Relaxed structures from a DFT study of C on In's site at the I2 stacking fault on (0001) in InN (P63mc)

They can include metastable forms and reference structures, such as a clean host or a free molecule. Learned potentials proposed many of the starting structures, and made any amorphous part.

A guest at one site (CIn95N96, charge +1), relaxed in r2SCAN:
192
Lattice="10.6427 -6.1446 0 0 12.2892 0 -1.7738 -1.0241 22.9259" pbc="T T T"
In 8.811 -3.039 -0.002
N 3.488 0.034 1.997
N 5.295 -3.058 2.13
N -0.003 0.033 2.054
N 7.069 0.016 2.129
N 1.743 3.059 2.054
N 5.3 3.087 2.139
N 8.852 3.091 2.14
N 3.522 6.149 2.14
N 1.751 9.228 2.14
N 8.84 -3.055 2.15
N -0.021 6.158 2.152
N 7.073 6.156 2.152
In 8.857 -5.11 2.822
In 3.521 -2.013 2.798
In 7.065 -2.03 2.843
In 1.752 1.037 2.824
In 5.278 1.03 2.797
In 8.843 1.04 2.844
In -0.015 4.102 2.823
In 3.513 4.095 2.816
In 7.074 4.106 2.849
In 1.755 7.181 2.849
In 5.294 7.182 2.844
In -0.017 10.272 2.815
N 8.863 -5.117 4.988
N 3.534 -2.027 4.969
N 7.081 -2.039 5.005
N 1.763 1.032 4.983
N 5.297 1.025 4.968
N 8.853 1.032 5.008
N -0.006 4.1 4.989
N 3.526 4.099 4.984
N 7.08 4.101 5.01
N 1.762 7.177 5.01
N 5.306 7.176 5.007
N -0.013 10.259 4.984
In 5.302 -3.061 5.695
In 8.859 -3.066 5.695
In -0.01 0.009 5.706
In 3.535 0.009 5.705
In 7.073 0.011 5.7
In 1.761 3.078 5.707
In 5.302 3.073 5.691
In 8.861 3.082 5.702
In -0.014 6.149 5.703
In 3.534 6.145 5.705
In 7.086 6.153 5.701
In 1.764 9.232 5.689
N 5.318 -3.071 7.863
N 8.869 -3.071 7.865
N 0 0.003 7.871
N 3.546 0.004 7.87
N 7.086 0.003 7.87
N 1.773 3.075 7.873
N 5.315 3.072 7.863
N 8.868 3.072 7.87
N -0.005 6.145 7.871
N 3.545 6.145 7.874
N 7.096 6.146 7.869
N 1.773 9.219 7.86
In 8.867 -5.118 8.575
In 3.547 -2.048 8.568
In 7.094 -2.049 8.569
In 1.773 1.027 8.577
In 5.318 1.029 8.582
In 8.863 1.023 8.576
In -0.003 4.098 8.577
In 3.547 4.099 8.58
In 7.091 4.096 8.569
In 1.769 7.17 8.573
In 5.322 7.17 8.572
In -0.001 10.24 8.571
N 3.561 -2.056 10.741
N 7.107 -2.059 10.748
N 7.103 4.09 10.748
N 0.007 10.233 10.746
N 8.879 -5.126 10.752
N 1.784 1.022 10.751
N 5.328 1.027 10.761
N 8.872 1.013 10.755
N 0.009 4.092 10.754
N 3.56 4.098 10.758
N 1.775 7.161 10.755
N 5.337 7.164 10.75
In 1.787 -1.032 11.44
In 5.334 -1.029 11.448
In 3.557 8.183 11.447
In 7.109 -4.104 11.469
In 8.877 -1.036 11.465
In 0.01 2.044 11.456
In 7.108 2.047 11.468
In 3.552 2.051 11.467
In 1.782 5.112 11.467
In 5.337 5.119 11.465
In 8.877 5.113 11.452
In 0 8.187 11.462
N 1.803 -1.042 13.61
N 5.35 -1.032 13.624
N 0.015 2.03 13.634
N 3.552 2.05 13.649
N 8.892 5.115 13.631
N 0 8.187 13.645
N 3.568 8.171 13.623
N 7.121 -4.112 13.657
N 8.889 -1.05 13.651
N 7.127 2.05 13.654
N 1.788 5.092 13.654
N 5.354 5.115 13.651
In 5.335 -3.081 14.321
In 0.036 -0.022 14.311
In 3.57 -0.013 14.318
In 7.12 -0.006 14.335
In 5.338 3.061 14.335
In 0.018 6.136 14.334
In 3.565 6.125 14.335
In 1.795 9.202 14.317
In 8.9 -3.097 14.362
In 1.768 3.044 14.373
In 8.89 3.091 14.372
In 7.132 6.129 14.362
N 5.331 -3.078 16.492
N 0.08 -0.047 16.47
N 3.59 -0.008 16.473
N 7.144 0.007 16.511
N 5.345 3.055 16.509
N 0.027 6.132 16.508
N 3.565 6.098 16.511
N 1.802 9.183 16.472
N 8.92 -3.121 16.561
N 1.729 3.004 16.582
N 8.905 3.144 16.581
N 7.163 6.124 16.561
In 7.092 -4.095 17.186
In 1.842 -1.064 17.231
In 5.354 -1.021 17.182
In 8.904 -1.047 17.186
In 3.569 2.023 17.18
In 7.138 2.063 17.203
In 1.782 5.076 17.203
In 5.359 5.101 17.186
In 0.032 8.187 17.18
In 3.561 8.163 17.182
In -0.011 1.91 17.284
In 8.983 5.198 17.284
N 7.051 -4.072 19.349
N 1.911 -1.104 19.323
N 5.406 -0.995 19.349
N 3.564 8.104 19.349
N 8.918 -1.066 19.358
N 3.558 2.038 19.35
N 7.195 2.137 19.38
N 1.747 4.99 19.38
N 5.382 5.098 19.358
N 0.014 8.188 19.35
N -1.431 -0.597 19.602
N -0.199 1.537 19.602
In 5.274 -3.045 20.026
In 3.561 -0.032 19.995
In 7.158 0.039 20.039
In 3.546 6.07 20.039
In 1.808 9.22 19.996
In 8.788 -3.08 20.079
In 1.745 2.917 20.08
In 5.343 3.055 20.051
In 8.989 3.175 20.081
In 0.025 6.134 20.051
In 7.061 6.218 20.079
C -0.583 0.336 20.259
N -0.29 0.167 21.614
N 5.277 -3.047 22.196
N 8.807 -3.035 22.221
N 3.527 0.033 22.176
N 7.08 0.031 22.204
N 1.744 3.06 22.215
N 5.302 3.084 22.212
N 8.864 3.104 22.216
N 3.513 6.142 22.204
N -0.021 6.155 22.212
N 7.032 6.179 22.221
N 1.735 9.218 22.177
In 1.772 -1.023 22.738
In 8.824 -7.129 22.815
In -0.057 2.067 22.815
In 5.304 -1.002 22.89
In 8.843 -0.99 22.92
In 3.536 2.059 22.909
In 7.08 2.073 22.905
In 1.744 5.121 22.904
In 5.279 5.125 22.92
In -0.015 8.197 22.91
In 3.519 8.196 22.891

A guest at one site (CIn95N96, charge +1), relaxed in r2SCAN:
192
Lattice="10.6427 -6.1446 0 0 12.2892 0 -1.7738 -1.0241 22.9259" pbc="T T T"
N 5.324 -3.076 2.169
N 8.865 -3.072 2.169
N -0.002 -0.001 2.163
N 3.548 -0.004 2.161
N 7.097 -0.001 2.158
N 1.771 3.074 2.161
N 5.325 3.074 2.159
N 8.874 3.072 2.164
N -0.001 6.148 2.169
N 3.548 6.147 2.158
N 7.098 6.149 2.164
N 1.772 9.213 2.169
In 3.548 -2.054 2.845
In 1.773 1.023 2.837
In 5.324 1.023 2.835
In -0.005 4.099 2.845
In 3.548 4.099 2.835
In 7.101 4.1 2.841
In 8.872 -5.12 2.855
In 7.093 -2.044 2.855
In 8.865 1.025 2.852
In 1.776 7.165 2.855
In 5.32 7.164 2.852
In 0.002 10.243 2.855
N 8.881 -5.118 5.035
N 3.548 -2.061 5.022
N 7.087 -2.039 5.035
N 1.775 1.025 5.016
N 5.321 1.025 5.015
N 8.857 1.027 5.033
N -0.011 4.103 5.022
N 3.548 4.096 5.015
N 7.107 4.103 5.019
N 1.778 7.157 5.035
N 5.318 7.157 5.033
N 0.008 10.25 5.035
In 5.322 -3.083 5.71
In 8.86 -3.067 5.71
In 0.012 0.007 5.725
In 3.548 -0.01 5.672
In 7.084 0.007 5.725
In 1.766 3.077 5.672
In 5.331 3.077 5.671
In 8.878 3.078 5.71
In -0.009 6.15 5.71
In 3.548 6.131 5.725
In 7.104 6.149 5.71
In 1.774 9.207 5.71
N 5.319 -3.102 7.885
N 8.845 -3.055 7.885
N 0.046 0.026 7.928
N 3.548 -0.023 7.852
N 7.05 0.026 7.928
N 1.755 3.084 7.852
N 5.342 3.084 7.851
N 8.893 3.09 7.885
N 3.548 6.092 7.928
N -0.027 6.157 7.885
N 7.123 6.157 7.885
N 1.777 9.187 7.885
In 1.831 1.057 8.535
In 5.265 1.057 8.535
In 3.548 4.031 8.535
In 8.889 -5.098 8.585
In 3.548 -2.074 8.553
In 7.066 -2.042 8.585
In 8.849 1.047 8.585
In -0.022 4.11 8.553
In 7.118 4.109 8.553
In 1.765 7.14 8.585
In 5.331 7.14 8.585
In 0.03 10.247 8.585
N 3.548 -2.077 10.724
N -0.024 4.111 10.724
N 7.121 4.111 10.724
N 8.966 -5.077 10.763
N 7.01 -1.986 10.763
N 8.773 1.068 10.763
N 2.318 1.338 10.777
N 4.778 1.338 10.777
N 3.548 3.469 10.777
N 1.785 7.064 10.763
N 5.311 7.064 10.763
N 0.086 10.303 10.763
C 3.548 2.048 10.852
In 7.095 -4.096 11.45
In 8.831 -1.002 11.457
In 1.889 -0.94 11.47
In 5.207 -0.94 11.47
In 0.131 2.106 11.47
In 6.965 2.106 11.47
In 1.79 4.979 11.47
In 5.306 4.979 11.47
In 8.908 5.143 11.457
In 3.548 8.148 11.457
In 0 8.193 11.45
N 7.095 -4.096 13.607
N 1.785 -0.999 13.608
N 5.311 -0.999 13.608
N 8.873 -1.027 13.616
N 0.028 2.045 13.608
N 7.068 2.045 13.608
N 1.791 5.098 13.608
N 5.305 5.098 13.608
N 8.865 5.118 13.616
N 0 8.193 13.607
N 3.548 8.197 13.616
N 3.548 2.048 13.776
In 5.322 -3.057 14.313
In 8.882 -3.081 14.313
In 0 0 14.331
In 7.096 0 14.33
In 8.856 3.064 14.313
In 0.014 6.138 14.313
In 3.548 6.145 14.33
In 7.082 6.138 14.313
In 1.773 9.232 14.313
In 3.548 0.053 14.358
In 1.82 3.046 14.358
In 5.276 3.046 14.357
N 5.325 -3.069 16.475
N 8.87 -3.077 16.475
N -0.003 -0.002 16.491
N 3.547 -0.023 16.536
N 7.098 -0.002 16.49
N 1.754 3.083 16.536
N 5.341 3.084 16.535
N 8.868 3.067 16.475
N 0.005 6.146 16.475
N 3.548 6.148 16.49
N 7.091 6.146 16.475
N 1.77 9.22 16.475
In 7.095 -4.096 17.18
In 1.77 -1.028 17.204
In 5.325 -1.028 17.203
In 8.875 -1.028 17.18
In -0.005 2.047 17.204
In 3.548 2.048 17.17
In 7.1 2.047 17.203
In 1.773 5.126 17.203
In 5.323 5.125 17.203
In 8.863 5.117 17.181
In 0 8.193 17.18
In 3.548 8.2 17.18
N 7.095 -4.096 19.349
N 8.872 -1.026 19.35
N 0 8.193 19.349
N 3.548 8.196 19.35
N 1.768 -1.028 19.371
N 5.328 -1.028 19.37
N -0.007 2.045 19.371
N 3.548 2.048 19.354
N 7.102 2.045 19.369
N 1.774 5.128 19.37
N 5.322 5.127 19.369
N 8.866 5.119 19.35
In 3.548 0.002 20.045
In 1.776 3.071 20.045
In 5.32 3.071 20.046
In 5.322 -3.076 20.054
In 8.865 -3.071 20.056
In -0.005 -0.003 20.058
In 7.101 -0.003 20.057
In 8.872 3.073 20.054
In -0.003 6.147 20.054
In 7.097 6.147 20.054
In 3.548 6.151 20.057
In 1.773 9.212 20.056
N 5.321 -3.075 22.225
N 8.865 -3.07 22.228
N -0.002 -0.001 22.229
N 3.548 -0.001 22.221
N 7.098 0 22.228
N 1.773 3.073 22.221
N 5.324 3.074 22.223
N 8.872 3.073 22.225
N -0.003 6.145 22.225
N 3.549 6.147 22.228
N 7.097 6.147 22.225
N 1.774 9.212 22.228
In 3.549 -4.097 22.92
In 7.094 -4.097 22.919
In 1.775 -1.026 22.909
In 5.322 -1.025 22.909
In -0.001 2.05 22.909
In 3.549 2.049 22.907
In 7.097 2.049 22.913
In -1.774 5.122 22.92
In 1.773 5.121 22.909
In 5.323 5.121 22.913
In 8.867 5.119 22.916
In -0.001 8.191 22.919

A guest at one site (CIn95N96, charge +1), relaxed in r2SCAN:
192
Lattice="10.6427 -6.1446 0 0 12.2892 0 -1.7738 -1.0241 22.9259" pbc="T T T"
N -0.013 -0.008 2.148
N 5.308 -3.083 2.161
N 8.851 -3.071 2.154
N 3.532 -0.009 2.154
N 7.076 -0.008 2.155
N 1.759 3.063 2.154
N 5.305 3.063 2.156
N 8.853 3.057 2.156
N -0.015 6.138 2.161
N 3.531 6.132 2.155
N 7.074 6.138 2.156
N 1.766 9.2 2.154
In 8.853 -5.124 2.837
In 7.08 4.087 2.845
In -0.011 10.228 2.837
In 3.532 -2.055 2.855
In 7.077 -2.051 2.863
In 1.759 1.015 2.853
In 5.304 1.014 2.853
In 8.847 1.009 2.86
In -0.014 4.086 2.855
In 3.531 4.085 2.853
In 1.763 7.154 2.863
In 5.297 7.157 2.86
N 8.838 -5.123 5.007
N 3.521 -2.057 5.032
N 7.06 -2.045 5.045
N 1.748 1.009 5.026
N 5.285 1.015 5.026
N 8.823 0.996 5.04
N -0.021 4.077 5.032
N 3.522 4.069 5.026
N 7.071 4.082 5.019
N 1.759 7.136 5.045
N 5.274 7.142 5.04
N -0.018 10.215 5.007
In 5.29 -3.093 5.717
In 8.838 -3.08 5.716
In -0.035 -0.021 5.695
In 3.518 -0.009 5.732
In 1.751 3.051 5.732
In 5.299 3.059 5.711
In 8.848 3.056 5.699
In -0.034 6.127 5.717
In 7.071 6.134 5.699
In 1.751 9.193 5.716
In 7.037 0 5.761
In 3.519 6.093 5.761
N -0.059 -0.034 7.849
N 5.282 -3.113 7.891
N 8.819 -3.065 7.893
N 3.511 -0.009 7.914
N 1.748 3.045 7.914
N 8.845 3.049 7.867
N 5.314 3.068 7.893
N -0.055 6.13 7.891
N 7.063 6.135 7.867
N 1.755 9.17 7.893
N 6.973 0.031 7.972
N 3.514 6.023 7.972
In 8.836 -5.129 8.567
In 3.518 -2.07 8.576
In 7.033 -2.05 8.586
In 1.706 0.984 8.627
In 8.813 1.015 8.574
In -0.034 4.081 8.576
In 7.097 4.097 8.554
In 1.741 7.116 8.586
In 5.286 7.124 8.574
In -0.024 10.216 8.567
In 5.192 1.083 8.666
In 3.534 3.955 8.666
N 8.786 -5.102 10.741
N 1.654 0.954 10.716
N 7.11 4.105 10.731
N -0.025 10.16 10.741
N 3.528 -2.048 10.752
N 6.994 -1.976 10.767
N 8.794 1.004 10.753
N -0.009 4.079 10.752
N 1.786 7.045 10.767
N 5.267 7.113 10.753
N 4.929 1.428 11.03
N 3.702 3.554 11.03
In 7.032 -4.072 11.444
In 1.728 -1.006 11.411
In 8.843 -1.045 11.447
In -0.007 1.999 11.412
In 8.895 5.135 11.429
In -0.01 8.126 11.444
In 3.517 8.18 11.447
In 5.212 -0.929 11.483
In 7.097 2.105 11.482
In 1.802 4.978 11.483
In 5.371 5.093 11.482
C 4.058 2.343 11.667
N 3.716 2.145 13.041
N 7.114 -4.065 13.613
N 1.802 -0.996 13.597
N 5.358 -0.987 13.618
N 8.902 -1.015 13.612
N 0.038 2.058 13.597
N 7.143 2.064 13.628
N 1.824 5.133 13.618
N 8.895 5.135 13.604
N 5.359 5.154 13.628
N 0.037 8.193 13.613
N 3.572 8.217 13.612
In 3.577 0.068 14.165
In 1.848 3.063 14.165
In 8.908 -3.061 14.312
In 5.341 -3.047 14.319
In 0.028 0.016 14.306
In 7.143 0.013 14.323
In 5.395 3.114 14.282
In 8.925 3.096 14.323
In 0.032 6.148 14.319
In 3.583 6.179 14.324
In 7.144 6.181 14.323
In 1.803 9.245 14.312
N 3.57 0.058 16.351
N 1.835 3.062 16.351
N 5.33 3.077 16.428
N 5.339 -3.051 16.478
N 8.896 -3.061 16.474
N 0.02 0.011 16.468
N 7.121 0.014 16.478
N 8.894 3.085 16.483
N 0.028 6.149 16.478
N 3.573 6.16 16.478
N 7.119 6.16 16.483
N 1.797 9.235 16.474
In 1.812 -0.994 17.134
In 5.324 -0.991 17.14
In 0.045 2.066 17.134
In 1.804 5.106 17.14
In 7.117 -4.077 17.181
In 8.892 -1.016 17.181
In 3.568 2.06 17.171
In 7.116 2.062 17.168
In 5.344 5.132 17.168
In 8.895 5.135 17.185
In 0.028 8.202 17.181
In 3.566 8.209 17.181
N 7.106 -4.088 19.344
N 1.796 -1.011 19.307
N 5.322 -1.01 19.311
N 8.879 -1.018 19.343
N 0.022 2.06 19.307
N 3.559 2.055 19.328
N 7.102 2.058 19.332
N 1.787 5.114 19.311
N 5.333 5.121 19.332
N 8.882 5.128 19.348
N 0.013 8.197 19.344
N 3.558 8.198 19.343
In 5.33 -3.058 20.034
In 8.888 -3.07 20.035
In 0.02 0.011 20.023
In 3.557 0.007 20.043
In 7.099 0.004 20.032
In 1.784 3.077 20.043
In 5.331 3.078 20.046
In 8.879 3.076 20.043
In 0.017 6.144 20.034
In 3.554 6.146 20.032
In 7.104 6.151 20.043
In 1.786 9.231 20.035
N 5.317 -3.07 22.204
N 8.87 -3.074 22.205
N 0.002 0.001 22.195
N 3.545 0 22.208
N 7.091 -0.004 22.203
N 1.773 3.07 22.208
N 5.318 3.07 22.212
N 8.867 3.068 22.212
N 0 6.139 22.204
N 3.542 6.143 22.203
N 7.09 6.145 22.212
N 1.773 9.218 22.205
In 7.091 -4.092 22.906
In 1.77 -1.025 22.909
In 5.318 -1.026 22.911
In 8.867 -1.025 22.909
In -0.003 2.045 22.909
In 3.544 2.046 22.912
In 7.092 2.042 22.909
In 1.771 5.118 22.911
In 5.315 5.121 22.909
In 8.87 5.121 22.9
In 0.002 8.187 22.906
In 3.546 8.191 22.909

A guest at one site (CIn95N96, charge +1), relaxed in r2SCAN:
192
Lattice="10.6427 -6.1446 0 0 12.2892 0 -1.7738 -1.0241 22.9259" pbc="T T T"
N 5.323 -3.075 2.163
N 8.865 -3.07 2.165
N 0.003 0.003 2.151
N 3.548 0.001 2.158
N 7.094 0.003 2.158
N 1.773 3.074 2.158
N 5.323 3.075 2.161
N 8.873 3.074 2.17
N -0.003 6.15 2.163
N 3.548 6.145 2.158
N 7.097 6.15 2.17
N 1.773 9.215 2.165
In 8.878 -5.119 2.863
In 3.548 -2.047 2.855
In 7.092 -2.041 2.863
In 1.774 1.026 2.853
In 5.32 1.026 2.854
In 8.863 1.024 2.866
In 0 4.099 2.855
In 3.547 4.097 2.854
In 7.096 4.098 2.859
In 1.777 7.165 2.863
In 5.317 7.166 2.866
In 0.004 10.251 2.863
N 8.89 -5.119 5.045
N 3.548 -2.046 5.033
N 7.086 -2.029 5.045
N 1.782 1.031 5.028
N 5.313 1.031 5.029
N 8.849 1.025 5.047
N 0 4.099 5.033
N 3.548 4.088 5.029
N 7.095 4.098 5.036
N 1.784 7.154 5.045
N 5.311 7.154 5.048
N 0.01 10.261 5.045
In 5.318 -3.081 5.72
In 8.862 -3.062 5.719
In 3.548 0.002 5.724
In 1.774 3.074 5.724
In 5.321 3.074 5.725
In 8.878 3.083 5.72
In -0.01 6.149 5.72
In 7.107 6.15 5.72
In 1.777 9.208 5.719
In 0.029 0.019 5.764
In 7.066 0.018 5.763
In 3.547 6.113 5.763
N 5.315 -3.104 7.894
N 8.843 -3.048 7.893
N 3.548 -0.011 7.903
N 1.763 3.081 7.903
N 5.333 3.081 7.904
N 8.896 3.097 7.893
N -0.032 6.158 7.894
N 7.128 6.158 7.893
N 1.781 9.185 7.893
N 0.081 0.049 7.97
N 7.015 0.049 7.97
N 3.548 6.053 7.97
In 8.898 -5.095 8.59
In 3.548 -2.071 8.57
In 7.061 -2.033 8.59
In 8.841 1.049 8.59
In -0.021 4.111 8.57
In 7.117 4.111 8.57
In 1.768 7.135 8.59
In 5.328 7.134 8.589
In 0.035 10.256 8.59
In 1.868 1.08 8.681
In 5.228 1.08 8.681
In 3.548 3.99 8.681
N 3.548 -2.06 10.743
N -0.012 4.106 10.743
N 7.108 4.106 10.743
N 8.954 -5.08 10.769
N 7.02 -1.992 10.769
N 8.784 1.064 10.769
N 1.783 7.079 10.769
N 5.312 7.079 10.769
N 0.076 10.298 10.769
N 2.256 1.305 10.943
N 4.839 1.305 10.943
N 3.548 3.542 10.943
In 7.095 -4.094 11.446
In 8.845 -1.008 11.446
In 8.893 5.137 11.446
In 0 8.195 11.446
In 3.548 8.167 11.446
In 1.865 -0.925 11.464
In 5.231 -0.925 11.463
C 3.547 2.05 11.467
In 0.129 2.08 11.464
In 6.966 2.08 11.463
In 1.813 4.996 11.463
In 5.283 4.996 11.463
N 3.548 2.05 13.04
N 7.095 -4.094 13.61
N 1.771 -1.004 13.611
N 5.324 -1.004 13.611
N 8.878 -1.028 13.61
N 0.014 2.039 13.611
N 7.081 2.039 13.611
N 1.79 5.116 13.611
N 5.304 5.116 13.611
N 8.859 5.117 13.61
N 0 8.195 13.61
N 3.548 8.206 13.61
In 3.548 0.065 14.192
In 1.828 3.043 14.191
In 5.267 3.043 14.191
In 5.321 -3.06 14.31
In 8.878 -3.075 14.309
In -0.014 -0.006 14.319
In 7.109 -0.006 14.318
In 8.859 3.069 14.31
In 0.009 6.141 14.31
In 7.086 6.141 14.31
In 3.547 6.163 14.318
In 1.774 9.229 14.309
N 3.548 0.04 16.373
N 1.807 3.055 16.373
N 5.288 3.055 16.372
N 5.32 -3.064 16.472
N 8.874 -3.073 16.472
N -0.004 0 16.475
N 7.099 0 16.475
N 8.863 3.072 16.472
N 0.005 6.143 16.472
N 7.09 6.143 16.472
N 3.548 6.151 16.475
N 1.774 9.225 16.471
In 1.789 -1.007 17.143
In 5.306 -1.007 17.143
In 0.021 2.056 17.142
In 7.074 2.056 17.143
In 1.779 5.102 17.143
In 5.316 5.101 17.143
In 7.095 -4.094 17.174
In 8.872 -1.024 17.178
In 3.548 2.05 17.175
In 8.866 5.121 17.178
In 0 8.195 17.174
In 3.547 8.198 17.178
N 7.095 -4.094 19.341
N 1.783 -1.017 19.316
N 5.313 -1.017 19.316
N 8.868 -1.022 19.343
N 0.009 2.056 19.316
N 3.549 2.051 19.334
N 7.085 2.055 19.316
N 1.774 5.112 19.316
N 5.321 5.111 19.316
N 8.869 5.122 19.344
N 0 8.195 19.341
N 3.548 8.194 19.343
In 5.321 -3.064 20.036
In 8.873 -3.073 20.036
In 0.006 0.005 20.025
In 3.548 0.002 20.044
In 7.089 0.006 20.028
In 1.774 3.074 20.044
In 5.322 3.075 20.048
In 8.863 3.07 20.036
In 0.005 6.143 20.036
In 3.548 6.14 20.028
In 7.089 6.144 20.036
In 1.774 9.224 20.036
N 5.321 -3.068 22.209
N 8.869 -3.071 22.21
N 0.002 0.003 22.199
N 3.547 0.003 22.212
N 7.094 0.004 22.203
N 1.775 3.074 22.212
N 5.323 3.075 22.217
N 8.867 3.071 22.209
N 0.002 6.145 22.209
N 3.549 6.144 22.203
N 7.091 6.146 22.209
N 1.773 9.219 22.21
In 8.869 -7.166 22.901
In 3.548 -4.096 22.909
In 7.094 -4.094 22.912
In 1.772 -1.022 22.91
In 5.323 -1.021 22.911
In 8.868 -1.021 22.909
In -0.001 2.049 22.91
In 7.097 2.048 22.919
In 3.548 2.05 22.914
In 1.775 5.123 22.911
In 5.321 5.125 22.919
In -0.001 8.193 22.912

A guest at one site (CIn95N96, charge +1), relaxed in r2SCAN:
192
Lattice="10.6427 -6.1446 0 0 12.2892 0 -1.7738 -1.0241 22.9259" pbc="T T T"
N 0.015 -0.006 2.147
N 5.325 -3.086 2.152
N 8.879 -3.085 2.151
N 3.559 -0.006 2.154
N 7.105 -0.005 2.153
N 1.786 3.065 2.153
N 5.333 3.066 2.157
N 8.882 3.075 2.158
N 0.015 6.142 2.15
N 3.56 6.135 2.154
N 7.105 6.14 2.168
N 1.782 9.211 2.163
In 7.102 -2.06 2.837
In 8.882 1.023 2.841
In 0.01 4.091 2.84
In 8.889 -5.132 2.858
In 3.559 -2.053 2.855
In 1.785 1.017 2.85
In 5.331 1.018 2.853
In 3.559 4.089 2.852
In 7.104 4.089 2.859
In 1.792 7.159 2.857
In 5.327 7.158 2.865
In 0.013 10.243 2.863
N 8.911 -5.146 5.038
N 3.57 -2.054 5.032
N 7.108 -2.071 5.008
N 1.805 1.018 5.024
N 5.343 1.012 5.027
N 8.896 1.024 5.01
N 0.02 4.085 5.015
N 3.568 4.072 5.026
N 7.111 4.08 5.035
N 1.816 7.145 5.037
N 5.331 7.14 5.046
N 0.03 10.248 5.045
In 5.339 -3.093 5.717
In 8.886 -3.085 5.699
In 3.572 -0.006 5.731
In 7.125 -0.018 5.696
In 1.791 3.062 5.709
In 5.338 3.054 5.732
In 8.897 3.067 5.718
In 0.02 6.136 5.699
In 7.125 6.131 5.717
In 1.801 9.198 5.716
In 0.054 0.004 5.761
In 3.571 6.096 5.76
N 5.336 -3.116 7.894
N 8.889 -3.092 7.867
N 3.579 -0.006 7.913
N 7.15 -0.032 7.85
N 5.343 3.048 7.914
N 1.776 3.071 7.892
N 8.915 3.082 7.894
N 0.028 6.137 7.867
N 7.146 6.134 7.891
N 1.809 9.179 7.89
N 0.118 0.034 7.972
N 3.577 6.026 7.971
In 8.92 -5.126 8.574
In 3.573 -2.067 8.576
In 7.115 -2.07 8.567
In 5.385 0.987 8.626
In 8.898 1.018 8.567
In -0.006 4.1 8.555
In 7.124 4.084 8.576
In 1.805 7.128 8.573
In 5.349 7.118 8.586
In 0.058 10.242 8.586
In 1.898 1.086 8.666
In 3.556 3.958 8.665
N 7.116 -2.126 10.741
N 5.438 0.956 10.716
N 8.947 1.045 10.74
N -0.019 4.107 10.731
N 8.939 -5.137 10.753
N 3.562 -2.045 10.751
N 7.099 4.083 10.752
N 5.304 7.047 10.767
N 1.823 7.117 10.753
N 0.097 10.317 10.767
N 2.162 1.431 11.029
N 3.389 3.557 11.029
In 7.1 -4.16 11.444
In 5.361 -1.004 11.412
In 8.838 -1.007 11.429
In 7.097 2.003 11.411
In 8.89 5.103 11.447
In 0.058 8.221 11.444
In 3.573 8.183 11.447
In 1.878 -0.926 11.483
In -0.006 2.107 11.482
In 5.288 4.981 11.483
In 1.719 5.097 11.482
C 3.033 2.345 11.666
N 3.375 2.148 13.04
N 7.053 -4.093 13.613
N 1.733 -0.984 13.618
N 5.288 -0.994 13.597
N 8.837 -1.006 13.604
N -0.053 2.067 13.628
N 7.052 2.061 13.596
N 5.266 5.136 13.618
N 8.83 5.132 13.612
N 1.731 5.157 13.627
N -0.024 8.227 13.613
N 3.518 8.22 13.612
In 3.513 0.071 14.166
In 5.243 3.066 14.165
In 5.287 -3.042 14.312
In 8.808 -3.046 14.323
In -0.053 0.016 14.324
In 7.062 0.019 14.306
In 1.696 3.117 14.281
In 8.825 3.086 14.312
In -0.054 6.184 14.323
In 3.507 6.182 14.323
In 7.058 6.151 14.319
In 1.749 9.246 14.319
N 3.521 0.061 16.352
N 1.761 3.08 16.427
N 5.255 3.065 16.351
N 5.292 -3.051 16.475
N 8.838 -3.056 16.483
N -0.031 0.016 16.478
N 7.07 0.014 16.468
N 8.836 3.086 16.474
N -0.03 6.162 16.482
N 3.517 6.163 16.478
N 7.062 6.152 16.478
N 1.751 9.241 16.478
In 1.766 -0.988 17.14
In 5.278 -0.991 17.135
In 7.044 2.069 17.135
In 5.286 5.108 17.139
In 7.061 -4.085 17.181
In 8.837 -1.006 17.185
In -0.026 2.065 17.167
In 3.523 2.063 17.171
In 1.746 5.135 17.167
In 8.84 5.132 17.182
In -0.027 8.215 17.18
In 3.523 8.212 17.183
N 7.077 -4.089 19.345
N 1.768 -1.007 19.311
N 5.295 -1.008 19.309
N 8.851 -1.013 19.348
N -0.011 2.061 19.331
N 3.532 2.058 19.328
N 7.067 2.064 19.308
N 1.757 5.124 19.331
N 5.303 5.116 19.31
N 8.854 5.13 19.344
N -0.016 8.204 19.343
N 3.531 8.2 19.345
In 5.304 -3.055 20.035
In 8.854 -3.065 20.041
In -0.009 0.008 20.03
In 3.533 0.01 20.043
In 7.07 0.015 20.026
In 1.759 3.081 20.045
In 5.306 3.081 20.046
In 8.846 3.077 20.033
In 3.536 6.147 20.032
In 7.072 6.147 20.034
In -0.013 6.155 20.042
In 1.759 9.234 20.035
N 5.317 -3.068 22.206
N 8.866 -3.072 22.21
N -0.001 0.001 22.2
N 3.544 0.003 22.208
N 7.09 0.006 22.199
N 1.773 3.073 22.21
N 5.318 3.075 22.212
N 8.864 3.071 22.204
N 0 6.148 22.21
N 3.547 6.142 22.202
N 7.088 6.142 22.205
N 1.769 9.221 22.206
In 7.091 -4.099 22.903
In 1.771 -1.023 22.91
In 5.32 -1.021 22.908
In 8.867 -1.02 22.902
In -0.002 2.047 22.907
In 3.546 2.049 22.913
In 7.094 2.052 22.912
In 1.774 5.122 22.909
In 5.318 5.123 22.92
In 8.867 5.121 22.9
In -0.003 8.196 22.912
In 3.543 8.191 22.903
